Relaxed structures from a DFT study of interstitial H at the antiphase boundary on (110) in GaAs (F-43m); after sliding sideways from the ideal structure

They can include metastable forms, forms that only their symmetry keeps from distorting, and reference structures, such as a clean host or a free molecule. Many lattices were held, and may come from another functional. Learned potentials proposed many of the starting structures, and made any amorphous part.

A periodic cell with the fault and a point defect at one site (108 As, 108 Ga and 1 H atoms, charge +1), relaxed in r2SCAN:
217
Lattice="0 11.3437 0 -12.0318 0 0 0 0 36.1827" pbc="T T T"
As -12.03 4.403 0.866
As -8.009 4.423 0.93
As -4.018 4.423 0.93
Ga -10.004 8.711 0.92
Ga -2.024 8.711 0.919
As -12.029 10.101 0.939
As -8 10.109 0.935
As -4.027 10.109 0.935
Ga -9.997 3.002 0.952
Ga -6.014 2.99 0.951
Ga -2.03 3.002 0.952
Ga -6.014 8.664 0.953
Ga -12.03 6.139 2.538
Ga -12.03 0.161 2.944
Ga -8.014 0.159 2.946
Ga -4.014 0.159 2.946
Ga -8.005 5.806 2.937
Ga -4.023 5.806 2.936
As -10.024 1.578 2.967
As -6.014 1.583 2.975
As -2.004 1.578 2.968
As -6.014 7.247 2.979
As -9.968 7.304 2.963
As -2.06 7.304 2.963
H -0.007 4.877 3.869
Ga -9.936 2.917 5.023
Ga -2.094 2.916 5.024
Ga -6.015 3.012 4.982
As -8.019 4.431 4.962
As -4.011 4.431 4.962
Ga -10.032 8.712 5.003
Ga -6.015 8.68 4.986
Ga -1.998 8.712 5.002
As -8.015 10.102 4.955
As -4.015 10.101 4.955
As 0.001 10.116 4.957
As 0.001 4.199 5.261
As -10.004 1.444 6.997
As -2.027 1.443 6.997
As -6.015 1.497 6.955
As -10.009 7.178 6.959
As -6.015 7.165 6.957
As -2.021 7.177 6.958
Ga -7.99 0.006 7.08
Ga -4.041 0.005 7.08
Ga 0.001 0.018 7.08
Ga -8.013 5.701 7.073
Ga -4.017 5.701 7.073
Ga 0.001 5.78 7.154
Ga -8.017 4.204 8.967
Ga -4.013 4.205 8.967
Ga 0 4.195 8.99
Ga -8.005 9.864 8.975
Ga -4.028 9.863 8.975
Ga -0.001 9.871 8.974
As -10.02 2.747 9.07
As -6.015 2.747 9.063
As -2.011 2.746 9.07
As -10.022 8.424 9.071
As -6.017 8.398 9.077
As -2.011 8.424 9.07
Ga -10.025 1.227 11.045
Ga -6.015 1.23 11.039
Ga -2.005 1.227 11.045
Ga -10.024 6.897 11.04
Ga -6.016 6.887 11.048
Ga -2.008 6.898 11.041
As -8.023 5.484 11.06
As -4.009 5.484 11.06
As 0 5.49 11.071
As -8.019 11.163 11.057
As -4.012 11.163 11.057
As 0 11.163 11.058
As -10.027 2.668 13.036
As -6.017 2.671 13.031
As -2.006 2.669 13.036
As -10.026 8.343 13.029
As -6.017 8.343 13.03
As -2.006 8.344 13.029
Ga -8.023 4.084 13.067
Ga -4.01 4.084 13.067
Ga 0 4.082 13.073
Ga -8.021 9.76 13.063
Ga -4.012 9.759 13.064
Ga 0 9.758 13.063
Ga -6.017 1.251 15.048
Ga -10.026 6.925 15.047
Ga -6.017 6.925 15.047
Ga -2.007 6.925 15.047
Ga -2.006 1.25 15.051
Ga -10.027 1.25 15.052
As -8.022 5.509 15.054
As -4.012 5.509 15.054
As -0.001 5.51 15.056
As -8.022 11.18 15.054
As -4.012 11.179 15.054
As 0 11.179 15.054
As -6.016 2.675 17.05
As -10.026 2.675 17.052
As -2.005 2.675 17.052
Ga -8.021 4.091 17.055
Ga -4.011 4.091 17.055
Ga 0 4.091 17.056
As -10.026 8.347 17.05
As -6.016 8.346 17.051
As -2.006 8.346 17.05
Ga -8.021 9.763 17.055
Ga -4.011 9.762 17.055
Ga 0 9.762 17.055
As -8.021 5.515 19.047
As -4.011 5.514 19.047
As 0 5.514 19.047
As -8.021 11.187 19.047
As -4.011 11.186 19.047
As 0 11.185 19.047
Ga -10.026 1.257 19.063
Ga -6.016 1.258 19.061
Ga -2.005 1.257 19.063
Ga -10.026 6.929 19.062
Ga -6.016 6.929 19.063
Ga -2.005 6.929 19.062
Ga -8.021 4.097 21.044
Ga -4.01 4.097 21.044
Ga 0.001 4.096 21.043
Ga -8.02 9.769 21.043
Ga -4.01 9.769 21.044
Ga 0.001 9.768 21.044
As -10.025 2.681 21.07
As -6.015 2.682 21.069
As -2.005 2.681 21.07
As -10.025 8.354 21.069
As -6.015 8.354 21.07
As -2.005 8.353 21.069
As -12.03 5.505 23.04
As -8.02 5.504 23.042
As -4.009 5.504 23.042
As -12.03 11.176 23.042
As -8.02 11.176 23.042
As -4.009 11.176 23.042
Ga -10.025 1.241 23.068
Ga -6.015 1.241 23.066
Ga -2.004 1.241 23.068
Ga -10.025 6.913 23.067
Ga -6.015 6.913 23.067
Ga -2.004 6.913 23.067
As -10.024 2.766 25.032
As -6.014 2.767 25.031
As -2.004 2.767 25.032
As -10.024 8.439 25.031
As -6.014 8.438 25.031
As -2.004 8.439 25.031
Ga -12.03 4.219 25.133
Ga -8.019 4.22 25.136
Ga -4.009 4.22 25.136
Ga -12.03 9.892 25.136
Ga -8.019 9.892 25.136
Ga -4.01 9.892 25.136
Ga -12.029 0.054 27.024
Ga -8.018 0.054 27.023
Ga -4.009 0.054 27.023
Ga -12.029 5.726 27.018
Ga -8.019 5.725 27.023
Ga -4.008 5.726 27.023
As -10.024 1.507 27.133
As -6.014 1.508 27.132
As -2.003 1.507 27.133
As -10.024 7.179 27.131
As -6.013 7.179 27.133
As -2.003 7.179 27.132
Ga -10.023 3.031 29.093
Ga -6.013 3.032 29.093
Ga -2.004 3.031 29.093
As -12.029 4.439 29.114
As -8.019 4.441 29.122
As -4.008 4.441 29.122
Ga -10.023 8.705 29.09
Ga -6.013 8.703 29.093
Ga -2.003 8.705 29.09
As -12.029 10.113 29.122
As -8.018 10.113 29.122
As -4.009 10.113 29.122
Ga -12.028 0.175 31.118
Ga -8.017 0.175 31.117
Ga -4.009 0.175 31.117
As -10.023 1.589 31.097
As -6.013 1.592 31.096
As -2.003 1.589 31.097
Ga -8.019 5.848 31.116
Ga -4.007 5.848 31.116
Ga -12.029 5.851 31.1
As -10.023 7.264 31.093
As -6.013 7.263 31.098
As -2.003 7.264 31.093
Ga -10.019 3.009 33.103
Ga -6.012 3.014 33.1
Ga -2.006 3.008 33.103
As -12.028 4.42 33.092
As -8.018 4.428 33.118
As -4.007 4.428 33.118
Ga -10.021 8.687 33.096
Ga -6.012 8.683 33.103
Ga -2.003 8.687 33.096
As -12.028 10.1 33.121
As -8.016 10.101 33.119
As -4.008 10.101 33.119
Ga -12.028 0.174 35.115
Ga -8.013 0.177 35.11
Ga -4.013 0.177 35.11
As -10.023 1.592 35.124
As -6.013 1.597 35.114
As -2.002 1.592 35.124
Ga -8.015 5.846 35.108
Ga -4.011 5.846 35.108
Ga -12.029 5.858 35.056
As -10.019 7.268 35.114
As -6.013 7.264 35.12
As -2.007 7.268 35.113

A periodic cell with the fault and a point defect at one site (108 As, 108 Ga and 1 H atoms, charge +1), relaxed in r2SCAN:
217
Lattice="0 11.3437 0 -12.0318 0 0 0 0 36.1827" pbc="T T T"
Ga -10.026 3.01 0.938
Ga -6.016 3.007 0.944
Ga -2.006 3.01 0.939
As -8.02 4.424 0.937
As -4.011 4.423 0.937
As 0 4.425 0.939
Ga -10.024 8.678 0.943
Ga -6.016 8.681 0.941
Ga -2.008 8.678 0.943
As -8.021 10.096 0.935
As -4.01 10.096 0.936
As 0 10.091 0.918
Ga -8.019 0.169 2.925
Ga -4.014 0.169 2.925
Ga 0 0.178 2.889
Ga -8.016 5.847 2.924
Ga -4.016 5.846 2.925
Ga 0 5.846 2.929
As -10.023 1.588 2.957
As -6.016 1.586 2.963
As -2.009 1.587 2.958
As -10.026 7.26 2.965
As -6.016 7.265 2.958
As -2.007 7.26 2.965
Ga -10.01 3.06 4.928
Ga -2.021 3.057 4.929
As 0 4.443 4.937
As -8.006 4.453 4.935
As -4.025 4.451 4.935
As -8.013 10.11 4.936
As -4.02 10.11 4.936
As -0.001 10.079 4.877
Ga -6.016 3.02 4.959
Ga -10.001 8.691 4.966
Ga -6.017 8.685 4.964
Ga -2.032 8.691 4.965
Ga 0.001 0.319 6.695
As -6.016 1.508 6.942
As -9.958 1.563 6.925
As -2.073 1.561 6.927
As -10.03 7.165 6.933
As -6.016 7.174 6.942
As -2.002 7.164 6.932
Ga -8.002 0.024 7.038
Ga -4.031 0.024 7.038
Ga -8.017 5.711 7.046
Ga -4.015 5.711 7.046
Ga 0 5.704 7.044
H -12.013 10.636 7.995
Ga -8.017 4.219 8.949
Ga -4.015 4.22 8.948
Ga 0 4.225 8.95
Ga -8.002 9.905 8.956
Ga -4.031 9.906 8.956
As -10.03 2.766 9.061
As -6.015 2.756 9.053
As -2.002 2.766 9.062
As -9.958 8.367 9.07
As -6.016 8.422 9.053
As -2.073 8.37 9.067
Ga 0.001 9.612 9.3
Ga -10.001 1.239 11.028
Ga -6.016 1.245 11.03
Ga -2.032 1.24 11.029
Ga -6.015 6.91 11.036
As -8.006 5.478 11.06
As -4.024 5.479 11.059
As 0 5.487 11.057
Ga -10.01 6.871 11.067
Ga -2.02 6.873 11.065
As -8.013 11.163 11.058
As -4.019 11.163 11.058
As -0.001 11.196 11.118
As -10.025 2.67 13.029
As -6.015 2.665 13.037
As -2.006 2.67 13.03
As -10.023 8.342 13.037
As -6.015 8.343 13.032
As -2.008 8.342 13.037
Ga -8.015 4.083 13.07
Ga -4.015 4.083 13.07
Ga 0.001 4.084 13.065
Ga -8.018 9.76 13.068
Ga -4.013 9.76 13.068
Ga 0 9.752 13.106
Ga -6.015 1.247 15.054
Ga -10.023 1.252 15.052
Ga -2.008 1.252 15.052
As -8.02 5.505 15.058
As -4.01 5.506 15.058
As 0.001 5.505 15.055
Ga -10.025 6.92 15.056
Ga -6.015 6.922 15.051
Ga -2.005 6.92 15.056
As -8.021 11.177 15.059
As -4.009 11.177 15.059
As 0.001 11.182 15.077
As -10.025 2.671 17.055
As -6.015 2.67 17.056
As -2.005 2.672 17.055
Ga -8.019 4.087 17.062
Ga -4.011 4.088 17.062
Ga 0.001 4.087 17.059
As -10.025 8.341 17.058
As -6.015 8.341 17.055
As -2.005 8.341 17.058
Ga -8.02 9.758 17.062
Ga -4.01 9.758 17.062
Ga 0.001 9.755 17.072
Ga -10.025 1.252 19.069
Ga -6.015 1.252 19.07
Ga -2.005 1.252 19.069
As -12.031 5.507 19.052
As -8.019 5.508 19.053
As -4.01 5.508 19.053
Ga -10.025 6.921 19.071
Ga -6.015 6.924 19.07
Ga -2.004 6.921 19.071
As -8.02 11.18 19.052
As -4.01 11.18 19.052
As 0.001 11.181 19.058
As -10.025 2.674 21.075
As -6.014 2.673 21.076
As -2.004 2.674 21.075
Ga -8.019 4.089 21.052
Ga -4.009 4.089 21.052
Ga 0.001 4.089 21.052
As -10.025 8.345 21.076
As -6.014 8.346 21.076
As -2.004 8.345 21.076
Ga -8.02 9.761 21.052
Ga -4.009 9.761 21.052
Ga 0.001 9.761 21.055
As -8.02 5.496 23.049
As -4.009 5.496 23.049
As 0.001 5.496 23.048
As -8.02 11.168 23.049
As -4.009 11.168 23.049
Ga -10.025 1.233 23.075
Ga -6.014 1.232 23.077
Ga -2.004 1.234 23.076
Ga -10.025 6.904 23.076
Ga -6.014 6.905 23.076
Ga -2.004 6.905 23.076
As -12.03 11.169 23.05
As -10.024 2.758 25.037
As -6.014 2.758 25.038
As -2.004 2.758 25.038
As -10.025 8.43 25.038
As -6.014 8.43 25.038
As -2.004 8.43 25.038
Ga -12.03 4.212 25.145
Ga -8.019 4.212 25.145
Ga -4.009 4.212 25.146
Ga -12.03 9.883 25.146
Ga -8.02 9.883 25.145
Ga -4.009 9.884 25.146
Ga -12.03 0.046 27.031
Ga -8.02 0.045 27.032
Ga -4.009 0.045 27.033
Ga -12.03 5.717 27.032
Ga -8.019 5.717 27.032
Ga -4.009 5.717 27.033
As -10.025 1.499 27.139
As -6.014 1.499 27.14
As -2.004 1.499 27.139
As -10.025 7.171 27.14
As -6.014 7.171 27.139
As -2.004 7.171 27.14
Ga -10.024 3.024 29.101
Ga -6.014 3.023 29.102
Ga -2.004 3.024 29.101
As -12.03 4.433 29.129
As -8.019 4.433 29.129
As -4.009 4.433 29.129
Ga -10.024 8.696 29.102
Ga -6.014 8.696 29.101
Ga -2.004 8.696 29.102
As -12.03 10.104 29.127
As -8.019 10.105 29.129
As -4.009 10.105 29.129
Ga -12.03 0.169 31.122
Ga -8.02 0.168 31.126
Ga -4.009 0.168 31.126
As -10.025 1.584 31.101
As -6.014 1.583 31.102
As -2.004 1.584 31.101
Ga -12.03 5.841 31.125
Ga -8.02 5.84 31.125
Ga -4.009 5.84 31.125
As -10.025 7.256 31.103
As -6.015 7.255 31.102
As -2.004 7.255 31.102
Ga -10.025 3.008 33.106
Ga -6.015 3.005 33.108
Ga -2.005 3.008 33.106
As -8.02 4.421 33.125
As -4.011 4.421 33.124
As 0.001 4.422 33.125
Ga -10.025 8.678 33.109
Ga -6.015 8.677 33.108
Ga -2.005 8.678 33.109
As -8.02 10.093 33.125
As -4.01 10.093 33.125
As 0.001 10.092 33.119
Ga -8.02 0.172 35.116
Ga -4.009 0.172 35.116
Ga 0 0.174 35.105
As -10.026 1.589 35.12
As -6.015 1.588 35.123
As -2.005 1.589 35.12
Ga -8.019 5.842 35.116
Ga -4.01 5.841 35.116
Ga 0.001 5.843 35.117
As -10.025 7.258 35.123
As -6.015 7.259 35.122
As -2.005 7.258 35.123

A periodic cell with the fault and a point defect at one site (108 As, 108 Ga and 1 H atoms, charge +1), relaxed in r2SCAN:
217
Lattice="0 11.3437 0 -12.0318 0 0 0 0 36.1827" pbc="T T T"
Ga -10.027 3.018 0.879
Ga -6.013 3.009 0.935
Ga -2.009 3.01 0.934
As -8.018 4.429 0.927
As -4.011 4.427 0.935
As -0.004 4.429 0.926
Ga -10.027 8.685 0.939
Ga -6.01 8.685 0.932
Ga -2.011 8.686 0.931
As -8.019 10.097 0.936
As -4.011 10.104 0.928
As -0.002 10.098 0.934
Ga -4.011 0.15 2.938
Ga -7.991 0.161 2.935
Ga -0.032 0.161 2.932
As -10.027 1.553 2.879
Ga -4.01 5.835 2.933
Ga -8.002 5.882 2.896
Ga -0.02 5.882 2.895
As -6.005 1.586 2.954
As -2.018 1.587 2.953
As -10.027 7.273 2.962
As -5.998 7.278 2.957
As -2.023 7.279 2.956
Ga -10.029 3.293 4.533
As -4.012 4.439 4.949
As -7.972 4.487 4.922
As -0.052 4.488 4.922
As -8.022 10.108 4.948
As 0.001 10.107 4.945
Ga -6.002 3.006 4.952
Ga -2.021 3.007 4.951
Ga -10.026 8.693 4.975
Ga -6.014 8.687 4.978
Ga -2.007 8.687 4.977
As -4.011 10.103 4.953
H -9.979 2.413 6.192
As -5.999 1.517 6.949
As -2.021 1.518 6.948
As -10.027 7.18 6.95
As -6.02 7.162 6.95
As -2.001 7.163 6.949
Ga -4.01 0.034 7.055
Ga -12.016 5.714 7.072
Ga -8.038 5.713 7.072
Ga -4.01 5.708 7.058
Ga -7.906 11.311 7.082
Ga -0.111 11.316 7.074
As -10.022 1.281 7.259
Ga -8.006 4.204 8.966
Ga -4.009 4.218 8.958
Ga -0.012 4.204 8.965
Ga -7.997 9.845 8.995
Ga -4.008 9.882 8.956
Ga -0.016 9.85 8.991
As -6.008 2.751 9.067
As -2.011 2.75 9.067
As -10.024 8.421 9.064
As -5.997 8.4 9.069
As -2.018 8.404 9.067
As -10.025 2.76 9.184
Ga -6.011 1.228 11.043
Ga -2.008 1.227 11.042
Ga -10.025 6.901 11.041
Ga -6.007 6.893 11.047
Ga -2.01 6.893 11.046
Ga -10.025 1.21 11.119
As -12.031 5.49 11.057
As -8.019 5.491 11.057
As -4.009 5.48 11.063
As -8.014 11.157 11.068
As -4.01 11.158 11.054
As -0.004 11.157 11.068
As -6.015 2.668 13.035
As -2.004 2.667 13.034
As -10.025 8.34 13.034
As -6.012 8.338 13.036
As -2.007 8.339 13.035
As -10.025 2.675 13.074
Ga -8.017 4.087 13.067
Ga -4.009 4.081 13.07
Ga -0.003 4.087 13.067
Ga -8.017 9.752 13.073
Ga -4.01 9.758 13.065
Ga -0.002 9.751 13.072
Ga -10.026 1.246 15.076
Ga -6.016 1.247 15.052
Ga -2.003 1.248 15.052
As -8.019 5.506 15.058
As -4.009 5.503 15.058
As 0 5.507 15.057
Ga -10.025 6.92 15.051
Ga -6.013 6.92 15.054
Ga -2.006 6.92 15.053
As -8.02 11.174 15.061
As -4.009 11.177 15.056
As 0.001 11.175 15.061
As -10.025 2.671 17.068
As -6.015 2.669 17.054
As -2.004 2.669 17.054
Ga -8.019 4.086 17.059
Ga -4.009 4.084 17.059
Ga 0 4.086 17.058
As -10.025 8.34 17.055
As -6.014 8.341 17.056
As -2.006 8.341 17.056
Ga -8.019 9.756 17.062
Ga -4.01 9.758 17.058
Ga 0.001 9.755 17.06
As -4.01 11.18 19.05
Ga -10.025 1.249 19.075
Ga -2.003 1.25 19.066
Ga -6.015 1.251 19.067
As -8.02 5.508 19.051
As -4.01 5.506 19.051
As 0 5.507 19.05
Ga -10.026 6.921 19.066
Ga -6.014 6.922 19.068
Ga -2.005 6.922 19.067
As -12.03 11.178 19.052
As -8.02 11.179 19.053
Ga -8.02 4.089 21.048
Ga -4.01 4.088 21.048
Ga 0 4.089 21.048
Ga -8.02 9.76 21.049
Ga -4.01 9.761 21.047
Ga 0 9.759 21.049
As -10.026 2.675 21.077
As -6.016 2.674 21.074
As -2.005 2.674 21.072
As -10.026 8.345 21.072
As -6.015 8.346 21.074
As -2.006 8.346 21.072
As -8.021 5.497 23.045
As -4.01 5.496 23.045
As 0 5.497 23.044
As -8.021 11.168 23.046
As -4.01 11.169 23.045
As 0 11.168 23.045
Ga -10.027 1.233 23.073
Ga -6.016 1.233 23.072
Ga -2.005 1.234 23.071
Ga -10.026 6.906 23.071
Ga -6.015 6.905 23.072
Ga -2.006 6.906 23.071
As -10.027 2.76 25.033
As -6.017 2.76 25.033
As -2.006 2.76 25.033
As -10.027 8.431 25.034
As -6.016 8.431 25.033
As -2.006 8.431 25.033
Ga -8.021 4.213 25.139
Ga -4.011 4.213 25.14
Ga -0.001 4.213 25.139
Ga -8.021 9.885 25.141
Ga -4.011 9.885 25.14
Ga -0.001 9.884 25.14
Ga -8.021 0.047 27.027
Ga -4.011 0.047 27.026
Ga -0.001 0.047 27.026
Ga -8.021 5.719 27.025
Ga -4.011 5.719 27.026
Ga -0.001 5.719 27.025
As -10.027 1.5 27.133
As -6.017 1.501 27.135
As -2.006 1.501 27.134
As -10.027 7.173 27.135
As -6.016 7.173 27.134
As -2.006 7.172 27.134
Ga -10.027 3.027 29.089
Ga -6.017 3.026 29.094
Ga -2.006 3.026 29.094
As -8.022 4.435 29.122
As -4.011 4.435 29.124
As -0.001 4.435 29.122
Ga -10.027 8.698 29.095
Ga -6.016 8.698 29.094
Ga -2.007 8.698 29.094
As -8.022 10.106 29.124
As -4.012 10.107 29.123
As -0.002 10.106 29.123
Ga -8.021 0.17 31.119
Ga -4.011 0.171 31.118
Ga -0.002 0.17 31.118
As -10.027 1.583 31.087
As -6.017 1.586 31.096
As -2.006 1.586 31.096
Ga -8.022 5.844 31.116
Ga -4.011 5.842 31.119
Ga -0.001 5.844 31.116
As -10.027 7.259 31.097
As -6.016 7.258 31.095
As -2.007 7.258 31.095
Ga -10.027 3.012 33.082
Ga -6.016 3.01 33.099
Ga -2.005 3.01 33.099
As -8.021 4.425 33.115
As -4.011 4.424 33.12
As 0 4.425 33.115
Ga -10.026 8.681 33.102
Ga -6.015 8.68 33.1
Ga -2.007 8.68 33.099
As -8.02 10.094 33.12
As -4.011 10.097 33.12
As -0.001 10.094 33.12
Ga -8.016 0.171 35.111
Ga -4.011 0.177 35.108
Ga -0.005 0.172 35.109
As -10.026 1.583 35.086
As -6.016 1.593 35.115
As -2.005 1.592 35.114
Ga -8.021 5.848 35.104
Ga -4.011 5.845 35.111
Ga -0.001 5.848 35.104
As -10.027 7.264 35.119
As -6.015 7.262 35.115
As -2.007 7.262 35.115

A periodic cell with the fault and a point defect at one site (108 As, 108 Ga and 1 H atoms, charge +1), relaxed in r2SCAN:
217
Lattice="0 11.3437 0 -12.0318 0 0 0 0 36.1827" pbc="T T T"
Ga -10.036 3 0.938
Ga -6.025 2.997 0.939
Ga -2.013 3.001 0.938
As -8.03 4.413 0.935
As -4.021 4.412 0.932
As -0.008 4.416 0.932
Ga -10.035 8.672 0.939
Ga -6.025 8.669 0.941
Ga -2.016 8.671 0.939
As -8.03 10.087 0.937
As -4.021 10.086 0.934
As -0.01 10.085 0.932
Ga -8.028 0.163 2.927
Ga -4.015 0.167 2.921
Ga -0.012 0.161 2.922
Ga -8.033 5.833 2.924
Ga -4.023 5.828 2.923
Ga -0.012 5.837 2.919
As -10.036 1.576 2.956
As -6.024 1.579 2.96
As -2.012 1.581 2.955
As -10.036 7.248 2.957
As -6.026 7.248 2.96
As -2.022 7.244 2.952
Ga -10.055 3.025 4.94
As -8.033 4.415 4.93
As -4.019 4.432 4.936
As -0.02 4.432 4.928
Ga -10.031 8.691 4.945
Ga -6.01 8.711 4.936
Ga -2.025 8.68 4.943
As -8.027 10.105 4.936
As -4.011 10.116 4.932
As -0.02 10.078 4.914
Ga -6.016 3.017 4.953
Ga -2.02 3.014 4.952
As -10.065 1.429 6.865
As -6.03 1.506 6.931
As -2.02 1.497 6.925
Ga -8.008 5.79 6.944
As -10.038 7.183 6.933
As -5.983 7.207 6.919
As -2.011 7.18 6.929
Ga -8.018 0.023 7.043
Ga -4.025 0.04 7.037
Ga -4.003 5.71 7.031
Ga -0.009 5.726 7.006
Ga -0.05 11.333 7.008
Ga -3.98 4.227 8.939
Ga -0.089 4.276 8.926
Ga -7.615 4.521 8.948
Ga -8.022 9.878 8.939
Ga -4.012 9.893 8.935
Ga -0.017 9.875 8.935
As -10.347 2.515 9.025
As -2.016 2.734 9.044
H -9.019 3.293 9.035
As -10.031 8.431 9.042
As -6.012 8.432 9.046
As -2.016 8.42 9.045
As -5.959 2.729 9.06
Ga -2.017 1.231 11.036
As -12.025 5.493 11.05
As -4.001 5.493 11.047
Ga -10.032 6.923 11.011
Ga -5.975 6.948 11.046
Ga -2.002 6.911 11.022
As -8.012 11.146 11.046
As -4.016 11.158 11.045
Ga -10.053 1.132 11.116
Ga -6.017 1.226 11.059
As -7.996 5.541 11.1
As -0.04 11.119 11.06
As -10.029 2.671 13.025
As -6.003 2.668 13.038
As -2.006 2.668 13.027
As -10.027 8.337 13.025
As -2.015 8.329 13.033
As -6.004 8.358 13.047
Ga -8.007 4.069 13.07
Ga -4.004 4.095 13.059
Ga -0.007 4.087 13.057
Ga -0.013 9.735 13.076
Ga -8.021 9.754 13.066
Ga -4.001 9.771 13.065
As -0.001 5.502 15.049
Ga -10.028 6.917 15.044
Ga -10.025 1.247 15.051
Ga -6.013 1.245 15.057
Ga -2.002 1.252 15.051
As -8.023 5.5 15.052
As -4.012 5.499 15.057
Ga -6.014 6.916 15.051
Ga -2.01 6.915 15.051
As -8.021 11.176 15.054
As -4.005 11.18 15.059
As 0 11.175 15.052
As -10.027 8.336 17.048
As -10.028 2.667 17.052
As -6.017 2.665 17.056
As -2.004 2.668 17.054
Ga -8.022 4.082 17.059
Ga -4.012 4.08 17.06
Ga 0 4.085 17.056
As -6.017 8.337 17.052
As -2.005 8.337 17.052
Ga -8.022 9.753 17.057
Ga -4.01 9.753 17.058
Ga 0 9.755 17.056
As -8.023 5.504 19.049
As -4.012 5.503 19.049
As -0.001 5.503 19.048
As -8.024 11.174 19.049
As -4.012 11.174 19.049
As -0.001 11.173 19.048
Ga -10.029 1.245 19.066
Ga -6.018 1.244 19.069
Ga -2.006 1.245 19.066
Ga -10.028 6.919 19.065
Ga -6.017 6.919 19.068
Ga -2.006 6.918 19.066
Ga -8.024 4.084 21.048
Ga -4.013 4.083 21.049
Ga -0.003 4.083 21.048
Ga -8.024 9.755 21.049
Ga -4.013 9.755 21.049
Ga -0.003 9.755 21.049
As -10.029 2.668 21.071
As -6.019 2.668 21.073
As -2.008 2.668 21.071
As -10.029 8.34 21.071
As -6.019 8.341 21.073
As -2.008 8.34 21.072
As -8.025 5.49 23.045
As -4.014 5.49 23.046
As -0.004 5.49 23.044
As -8.025 11.162 23.046
As -4.014 11.162 23.046
As -0.004 11.162 23.045
Ga -10.03 1.228 23.073
Ga -6.02 1.227 23.074
Ga -2.009 1.227 23.073
Ga -10.031 6.899 23.073
Ga -6.02 6.899 23.074
Ga -2.009 6.899 23.073
As -10.031 2.752 25.035
As -6.021 2.752 25.035
As -2.01 2.752 25.035
As -10.031 8.424 25.035
As -6.021 8.424 25.035
As -2.01 8.424 25.035
Ga -8.026 4.206 25.143
Ga -4.015 4.206 25.143
Ga -0.005 4.206 25.142
Ga -8.026 9.877 25.143
Ga -4.015 9.877 25.143
Ga -0.005 9.878 25.142
Ga -8.026 0.039 27.03
Ga -4.015 0.039 27.03
Ga -0.005 0.04 27.03
Ga -8.026 5.711 27.03
Ga -4.015 5.711 27.03
Ga -0.005 5.711 27.029
As -10.031 1.493 27.136
As -6.021 1.492 27.137
As -2.01 1.493 27.137
As -10.031 7.165 27.136
As -6.021 7.164 27.137
As -2.01 7.165 27.137
Ga -10.032 3.018 29.1
Ga -6.022 3.017 29.1
Ga -2.011 3.018 29.1
As -8.027 4.426 29.126
As -4.017 4.426 29.126
As -0.006 4.426 29.126
Ga -10.032 8.69 29.1
Ga -6.022 8.689 29.1
Ga -2.011 8.69 29.1
As -8.027 10.098 29.126
As -4.017 10.098 29.126
As -0.006 10.098 29.126
Ga -8.029 0.161 31.124
Ga -4.017 0.161 31.123
Ga -0.007 0.162 31.123
As -10.033 1.577 31.1
As -6.023 1.576 31.099
As -2.012 1.576 31.099
Ga -8.029 5.833 31.124
Ga -4.018 5.832 31.123
Ga -0.007 5.833 31.123
As -10.033 7.248 31.099
As -6.023 7.247 31.099
As -2.012 7.248 31.099
Ga -10.034 2.999 33.106
Ga -6.023 2.998 33.106
Ga -2.013 2.999 33.106
As -8.028 4.414 33.123
As -4.019 4.413 33.122
As -0.008 4.414 33.122
Ga -10.034 8.671 33.106
Ga -6.023 8.67 33.106
Ga -2.013 8.67 33.105
As -8.028 10.085 33.123
As -4.019 10.085 33.122
As -0.008 10.086 33.121
Ga -8.03 0.161 35.115
Ga -4.019 0.162 35.114
Ga -0.009 0.163 35.113
As -10.035 1.579 35.119
As -6.025 1.578 35.119
As -2.014 1.579 35.119
Ga -8.03 5.835 35.116
Ga -4.019 5.834 35.114
Ga -0.008 5.837 35.113
As -10.034 7.252 35.119
As -6.024 7.251 35.12
As -2.014 7.251 35.118
